Relaxed structures from a DFT study of the aqueous cleavage of the Si-Cl bond of Si(OSiH3)(OH)2-Cl (a cluster model of SiO2 with leftover Cl) by OH⁻; 3 further explicit waters

They can include metastable forms and fragments. Learned potentials proposed many of the starting structures.

The reactants' complex (1 Cl, 12 H, 7 O and 2 Si atoms, charge -1, singlet), relaxed in B3LYP-D4 in a continuum of water:
22
pbc="F F F"
O -1.762 -0.067 0.514
Si -0.698 -0.789 -0.501
O 0.415 0.143 -1.109
O -1.615 -1.588 -1.598
Si -2.186 -3.055 -2.074
Cl 0.215 -2.355 0.62
O 0.114 2.765 -0.806
O 2.686 0.442 0.194
O 1.658 0.919 2.671
O -0.686 2.07 1.761
H -1.406 0.704 1.036
H 0.246 1.785 -0.977
H -1.068 -3.932 -2.499
H -2.924 -3.709 -0.965
H -3.103 -2.831 -3.215
H 0.998 3.156 -0.87
H 3.174 -0.393 0.149
H 1.838 0.282 -0.324
H 2.252 1.535 3.126
H 2.094 0.736 1.798
H -0.387 2.478 0.914
H 0.143 1.703 2.155

The products' complex (1 Cl, 12 H, 7 O and 2 Si atoms, charge -1, singlet), relaxed in B3LYP-D4 in a continuum of water:
22
pbc="F F F"
O -0.813 1.61 0.683
Si 0.276 0.452 1.071
O -0.405 -1.037 1.048
O 0.789 0.723 2.587
Si 0.517 0.58 4.201
Cl -2.426 -1.692 -1.215
O 0.235 -2.141 -2.804
O 1.609 0.535 0.13
O 1.051 0.423 -2.518
O -1.546 1.276 -1.905
H -1.143 1.592 -0.255
H -1.059 -1.255 0.338
H -0.294 1.727 4.674
H -0.203 -0.684 4.49
H 1.827 0.58 4.892
H -0.613 -2.082 -2.301
H 1.48 0.51 -0.853
H -1.932 0.378 -1.796
H 1.68 0.696 -3.203
H 0.839 -0.532 -2.696
H -0.651 1.1 -2.273
H 0.783 -2.758 -2.295
